Relaxed crystal structures

LiZnGe3N5 (P21), relaxed in r2SCAN:
{"group": "P2_1", "cell": {"a": 5.561, "b": 5.117, "c": 8.319, "beta": 109.47}, "sites": [["Li", "2a", 0.9357, 0, 0.1954], ["Zn", "2a", 0.7525, 0.0065, 0.8116], ["Ge", "2a", 0.3494, 0.0107, 0.0005], ["Ge", "2a", 0.5287, -0.0053, 0.394], ["Ge", "2a", 0.1314, -0.0032, 0.606], ["N", "2a", 0.5643, 0.3635, 0.4212], ["N", "2a", 0.1432, 0.3617, 0.5738], ["N", "2a", 0.3507, 0.3685, 0.003], ["N", "2a", 0.9092, 0.3994, 0.1961], ["N", "2a", 0.7094, 0.3967, 0.8026]]}

MgGaGeN3 (P3m1), relaxed in r2SCAN:
{"group": "P3m1", "cell": {"a": 9.671, "c": 5.18}, "sites": [["Mg", "6e", 0.336, 0.0007, 0], ["Ga", "3d", 0.4419, 0.5581, 0.5139], ["Ga", "3d", 0.7775, 0.2225, 0.5154], ["Ge", "1a", 0, 0, 0.9828], ["Ge", "3d", 0.1139, 0.8861, 0.5124], ["Ge", "1b", "1/3", "2/3", -0.0058], ["Ge", "1c", "2/3", "1/3", -0.0068], ["N", "1a", 0, 0, 0.3676], ["N", "3d", 0.103, 0.897, 0.8684], ["N", "6e", 0.3251, 0.9958, 0.4032], ["N", "3d", 0.4366, 0.5634, 0.8812], ["N", "3d", 0.7703, 0.2297, 0.8825], ["N", "1b", "1/3", "2/3", 0.3643], ["N", "1c", "2/3", "1/3", 0.3661]]}

Li3Ga7Ge6N16 (P63), relaxed in r2SCAN:
{"group": "P6_3", "cell": {"a": 12.668, "c": 5.139}, "sites": [["Li", "6c", 0.5847, 0.6695, 0], ["Ga", "2b", "1/3", "2/3", 0.9982], ["Ga", "6c", 0.334, 0.1659, 0.0117], ["Ga", "6c", 0.0868, 0.1674, 0.0093], ["Ge", "6c", 0.5819, 0.4196, 0.0103], ["Ge", "6c", 0.3331, 0.4163, 0.0051], ["N", "2b", "1/3", "2/3", 0.3907], ["N", "6c", 0.3307, 0.1532, 0.3842], ["N", "6c", 0.5789, 0.6609, 0.4086], ["N", "6c", 0.3316, 0.4281, 0.3674], ["N", "6c", 0.5954, 0.4265, 0.3703], ["N", "6c", 0.0881, 0.168, 0.3869]]}

Zn3Ga7Ge3N13 (P63), relaxed in r2SCAN:
{"group": "P6_3", "cell": {"a": 11.483, "c": 5.194}, "sites": [["Zn", "6c", 0.7469, 0.643, 0], ["Ga", "2b", "2/3", "1/3", 0.9896], ["Ga", "6c", 0.1217, 0.176, 0.0021], ["Ga", "6c", 0.4334, 0.4117, 0.0012], ["Ge", "6c", 0.2022, 0.4844, 0.0034], ["N", "2b", "2/3", "1/3", 0.3801], ["N", "6c", 0.1228, 0.1779, 0.372], ["N", "6c", 0.1997, 0.4931, 0.3615], ["N", "6c", 0.7462, 0.635, 0.3926], ["N", "6c", 0.4448, 0.4077, 0.3752]]}

Zn3Ga6AlGe3N13 (P63), relaxed in r2SCAN:
{"group": "P6_3", "cell": {"a": 11.461, "c": 5.179}, "sites": [["Zn", "6c", 0.7466, 0.6417, 0], ["Al", "2b", "2/3", "1/3", 0.9878], ["Ga", "6c", 0.1215, 0.1765, 0.0027], ["Ga", "6c", 0.4342, 0.4113, 0.001], ["Ge", "6c", 0.2031, 0.4854, 0.0036], ["N", "2b", "2/3", "1/3", 0.3699], ["N", "6c", 0.1227, 0.1786, 0.3734], ["N", "6c", 0.2027, 0.498, 0.3626], ["N", "6c", 0.7457, 0.6348, 0.3936], ["N", "6c", 0.4446, 0.4074, 0.376]]}

Zn3Ga4Al3Ge3N13 (P63), relaxed in r2SCAN:
{"group": "P6_3", "cell": {"a": 11.411, "c": 5.154}, "sites": [["Zn", "6c", 0.7448, 0.6405, 0], ["Ga", "2b", "2/3", "1/3", 0.9878], ["Ga", "6c", 0.1238, 0.1769, 0.0032], ["Al", "6c", 0.4348, 0.4136, -0.0006], ["Ge", "6c", 0.2011, 0.4842, 0.0015], ["N", "2b", "2/3", "1/3", 0.3803], ["N", "6c", 0.1248, 0.1786, 0.375], ["N", "6c", 0.1949, 0.4925, 0.3624], ["N", "6c", 0.7416, 0.6328, 0.397], ["N", "6c", 0.4485, 0.4114, 0.3659]]}

Zn6Ga11Al3Ge6N26 (P3), relaxed in r2SCAN:
{"group": "P3", "cell": {"a": 11.447, "c": 5.175}, "sites": [["Zn", "3d", 0.7463, 0.6413, 0], ["Zn", "3d", 0.2547, 0.3577, 0.5008], ["Ga", "1c", "2/3", "1/3", 0.9883], ["Ga", "1b", "1/3", "2/3", 0.49], ["Ga", "3d", 0.1232, 0.1767, 0.003], ["Ga", "3d", 0.8776, 0.8238, 0.503], ["Al", "3d", 0.4343, 0.4129, 0], ["Ga", "3d", 0.566, 0.5876, 0.5014], ["Ge", "3d", 0.2024, 0.4841, 0.003], ["Ge", "3d", 0.7989, 0.5154, 0.5027], ["N", "1b", "1/3", "2/3", 0.8805], ["N", "1c", "2/3", "1/3", 0.3806], ["N", "3d", 0.1235, 0.1782, 0.3738], ["N", "3d", 0.8759, 0.8218, 0.8738], ["N", "3d", 0.1997, 0.4926, 0.3626], ["N", "3d", 0.8051, 0.5069, 0.862], ["N", "3d", 0.7461, 0.6346, 0.394], ["N", "3d", 0.2584, 0.3668, 0.8962], ["N", "3d", 0.4456, 0.4081, 0.3643], ["N", "3d", 0.5523, 0.5891, 0.8776]]}

Zn3Ga4Al3Ge3N13 (P21), relaxed in r2SCAN:
{"group": "P2_1", "cell": {"a": 11.454, "b": 5.146, "c": 11.35, "beta": 120.09}, "sites": [["Zn", "2a", 0.3554, -0.0011, 0.1019], ["Zn", "2a", 0.824, 0.0022, 0.9504], ["Zn", "2a", 0.2814, 0, 0.7945], ["Ge", "2a", 0.5879, 0.0014, 0.0247], ["Ge", "2a", 0.0489, 0.0004, 0.8698], ["Ge", "2a", 0.5103, 0.0029, 0.7187], ["Al", "2a", 0.1253, -0.0002, 0.1761], ["Al", "2a", 0.9735, -0.0001, 0.5635], ["Al", "2a", 0.6662, 0.0001, 0.3322], ["Ga", "2a", 0.7476, 0.0024, 0.6412], ["Ga", "2a", 0.2037, 0.0021, 0.4857], ["Ga", "2a", 0.4348, -0.0027, 0.4092], ["Ga", "2a", 0.8993, 0, 0.2583], ["N", "2a", 0.4344, 0.3811, 0.4034], ["N", "2a", 0.1222, 0.3661, 0.184], ["N", "2a", 0.368, 0.3943, 0.1055], ["N", "2a", 0.5784, 0.3619, 0.0211], ["N", "2a", 0.8332, 0.3944, 0.9555], ["N", "2a", 0.0423, 0.3628, 0.8613], ["N", "2a", 0.2858, 0.3981, 0.7985], ["N", "2a", 0.5025, 0.364, 0.7076], ["N", "2a", 0.7456, 0.3822, 0.6468], ["N", "2a", 0.9737, 0.3694, 0.558], ["N", "2a", 0.2041, 0.3836, 0.4928], ["N", "2a", 0.6597, 0.3668, 0.3387], ["N", "2a", 0.9067, 0.38, 0.2588]]}

Zn3Ga4Al3Ge3N13 (C2221), relaxed in r2SCAN:
{"group": "C222_1", "cell": {"a": 4.493, "b": 57.27, "c": 4.492}, "sites": [["Zn", "4b", 0, 0.059, 0.25], ["Zn", "4b", 0, 0.2124, 0.25], ["Zn", "4b", 0, 0.3659, 0.25], ["Ga", "4b", 0, 0.5195, 0.25], ["Ga", "4b", 0, 0.6732, 0.25], ["Ga", "4b", 0, 0.8268, 0.25], ["Ga", "4b", 0, 0.9801, 0.25], ["Al", "4b", 0, 0.5964, 0.25], ["Al", "4b", 0, 0.75, 0.25], ["Al", "4b", 0, 0.9036, 0.25], ["Ge", "4b", 0, 0.1342, 0.25], ["Ge", "4b", 0, 0.2878, 0.25], ["Ge", "4b", 0, 0.4415, 0.25], ["N", "4a", 0.7554, 0, 0], ["N", "8c", 0.2323, 0.4216, 0.018], ["N", "8c", 0.2327, 0.1144, 0.0173], ["N", "8c", 0.2328, 0.268, 0.0172], ["N", "8c", 0.2346, 0.1537, 0.4846], ["N", "8c", 0.2345, 0.3073, 0.4846], ["N", "8c", 0.2362, 0.4608, 0.4879]]}
